Relaxed surfaces of Ni3ZnAs2 (P6/mmm)

Miller indices refer to the conventional cell with roughly a = 5.0 Å, c = 3.9 Å. A slab's termination, or an adsorbate's site, needn't be the most stable one. Unless it was free, the lattice is the bulk crystal's, which may come from another functional.

A (10-11) slab (10 As, 15 Ni and 5 Zn atoms), relaxed in r2SCAN with the first 14 atoms held:
30
Lattice="5.0952 0 0 2.5476 5.8015 0 0 0 28.3039" pbc="T T F"
Ni 2.548 4.891 11.287
Zn 5.095 4.891 11.287
As 5.095 1.431 11.765
Ni 3.821 3.213 12.72
Ni 6.369 3.213 12.72
As 2.548 4.995 13.674
Zn 2.548 1.535 14.152
Ni 5.095 1.535 14.152
As 5.095 3.876 14.629
Ni 3.821 5.658 15.584
Ni 6.369 5.658 15.584
As 5.095 1.639 16.539
Zn 2.548 3.98 17.017
Ni 5.095 3.98 17.017
As 2.886 0.265 7.799
As 3.447 4.465 7.949
Ni 2.555 2.408 8.475
Zn 5.129 2.494 8.638
Ni 6.56 4.519 9.083
Ni 1.248 0.435 9.581
Ni 3.745 0.892 10.06
As 2.348 2.641 10.712
As 2.348 0.428 17.592
Ni 3.745 2.177 18.243
Ni 1.248 2.634 18.723
Ni 4.012 4.352 19.221
Zn 5.129 0.575 19.666
Ni 2.555 0.661 19.829
As 5.994 4.405 20.355
As 2.886 2.804 20.505

A (0001) slab (16 As, 24 Ni and 8 Zn atoms), relaxed in r2SCAN:
48
Lattice="5.0952 0 0 0 8.8251 0 0 0 29.0461" pbc="T T F"
As 0 5.782 7.101
As 2.548 7.456 7.101
Zn 0 0.069 8.648
Zn 2.548 4.343 8.648
Ni 2.548 0.013 8.937
Ni 0 4.399 8.937
Ni 1.274 6.619 8.896
Ni 3.821 6.619 8.896
Ni 1.274 2.206 9.036
Ni 3.821 2.206 9.036
As 2.548 1.439 10.779
As 0 2.974 10.779
As 0 5.888 10.755
As 2.548 7.349 10.755
Ni 1.274 2.206 12.619
Ni 3.821 2.206 12.619
Zn 2.548 4.418 12.626
Ni 1.274 6.619 12.641
Ni 3.821 6.619 12.641
Zn 0 8.819 12.626
Ni 0 4.428 12.666
Ni 2.548 8.809 12.666
As 2.548 1.488 14.51
As 0 2.924 14.51
As 0 5.901 14.536
As 2.548 7.337 14.536
Zn 0 0.006 16.42
Ni 2.548 0.016 16.381
Ni 1.274 2.206 16.405
Ni 3.821 2.206 16.405
Ni 0 4.397 16.381
Zn 2.548 4.407 16.42
Ni 1.274 6.619 16.427
Ni 3.821 6.619 16.427
As 2.548 1.476 18.291
As 0 2.937 18.291
As 0 5.851 18.267
As 2.548 7.386 18.267
Ni 1.274 6.619 20.011
Ni 3.821 6.619 20.011
Ni 1.274 2.206 20.15
Ni 3.821 2.206 20.15
Ni 0 4.426 20.109
Ni 2.548 8.812 20.109
Zn 2.548 4.482 20.398
Zn 0 8.756 20.398
As 2.548 1.369 21.945
As 0 3.044 21.945

A (21-32) slab (36 As, 54 Ni and 18 Zn atoms), relaxed in r2SCAN with the first 40 atoms held:
108
Lattice="11.603 0 0 4.8907 11.6906 0 0 0 25.2171" pbc="T T F"
Zn 4.891 2.808 10.736
Ni 10.692 2.808 10.736
Zn 7.336 8.653 10.736
Ni 13.138 8.653 10.736
As 1.431 3.042 11.152
As 3.876 8.887 11.152
Ni 3.213 4.62 11.36
Ni 9.014 4.62 11.36
Ni 5.658 10.466 11.36
Ni 11.46 10.466 11.36
As 2.549 0.353 11.568
As 4.995 6.199 11.568
Ni 4.891 0.587 11.984
Zn 10.692 0.587 11.984
Ni 7.336 6.433 11.984
Zn 13.138 6.433 11.984
As 7.232 0.821 12.4
As 9.677 6.667 12.4
Ni 3.213 2.4 12.609
Ni 9.014 2.4 12.609
Ni 5.658 8.245 12.609
Ni 11.46 8.245 12.609
As 10.796 3.978 12.817
As 13.242 9.823 12.817
Zn 7.336 4.212 13.233
Ni 13.138 4.212 13.233
Zn 9.781 10.057 13.233
Ni 15.583 10.057 13.233
As 3.876 4.446 13.649
As 6.321 10.291 13.649
Ni 3.213 0.179 13.857
Ni 9.014 0.179 13.857
Ni 5.658 6.024 13.857
Ni 11.46 6.024 13.857
As 4.995 1.757 14.065
As 7.44 7.603 14.065
Zn 1.535 1.991 14.481
Ni 7.336 1.991 14.481
Zn 3.98 7.837 14.481
Ni 9.781 7.837 14.481
As 5.609 4.412 7.179
As 8.126 10.468 7.153
As 6.352 1.433 7.505
As 8.782 7.305 7.458
Zn 8.507 4.121 7.627
As 10.553 2.502 7.956
Ni 6.953 6.09 8.01
Ni 4.455 0.392 8.112
Ni 6.894 8.762 8.099
As 13.172 7.906 8.342
Zn 2.349 1.503 8.385
Ni 8.446 1.584 8.419
Zn 4.926 7.397 8.435
Ni 10.898 7.237 8.456
As 5.272 10.396 8.834
Ni 10.465 0.361 8.915
As 2.767 4.588 8.857
Ni 9.165 9.154 8.936
Ni 6.591 3.259 8.961
Ni 12.465 3.319 8.986
Ni 14.894 9.27 8.999
Ni 4.924 5.022 9.383
Zn 10.585 4.966 9.378
Ni 12.776 5.994 9.461
Ni 7.431 10.894 9.499
Zn 13.186 10.983 9.455
Ni 8.866 6.825 9.9
Ni 6.473 0.989 9.96
As 9.72 11.066 10.03
As 7.182 5.227 10.072
Ni 0.805 1.01 10.236
Ni 3.294 6.895 10.196
As 8.326 2.532 10.421
As 10.81 8.355 10.36
As 12.148 8.113 14.796
As 9.664 2.289 14.858
Ni 5.577 3.75 15.021
Ni 8.066 9.635 14.981
As 13.292 5.418 15.145
As 15.645 11.269 15.187
Ni 11.608 3.82 15.317
Ni 14.001 9.656 15.257
Ni 6.33 11.442 15.719
Ni 7.698 4.651 15.756
Ni 3.946 5.623 15.834
Zn 9.889 5.679 15.84
Zn 12.179 11.352 15.762
Ni 5.579 1.374 16.219
Ni 8.009 7.326 16.231
Ni 11.308 1.49 16.281
Ni 13.882 7.385 16.256
Ni 10.008 10.284 16.302
As 3.598 0.248 16.383
As 6.103 6.057 16.36
Zn 3.945 3.248 16.782
Ni 9.576 3.408 16.761
Zn 6.522 9.142 16.832
Ni 12.028 9.061 16.798
As 7.301 2.739 16.875
Ni 1.977 1.883 17.118
Ni 4.416 10.252 17.105
Ni 1.917 4.555 17.207
As 9.92 8.143 17.261
Zn 11.967 6.524 17.59
As 14.121 9.212 17.713
As 11.692 3.34 17.759
As 3.261 6.233 18.038
As 0.744 0.176 18.064
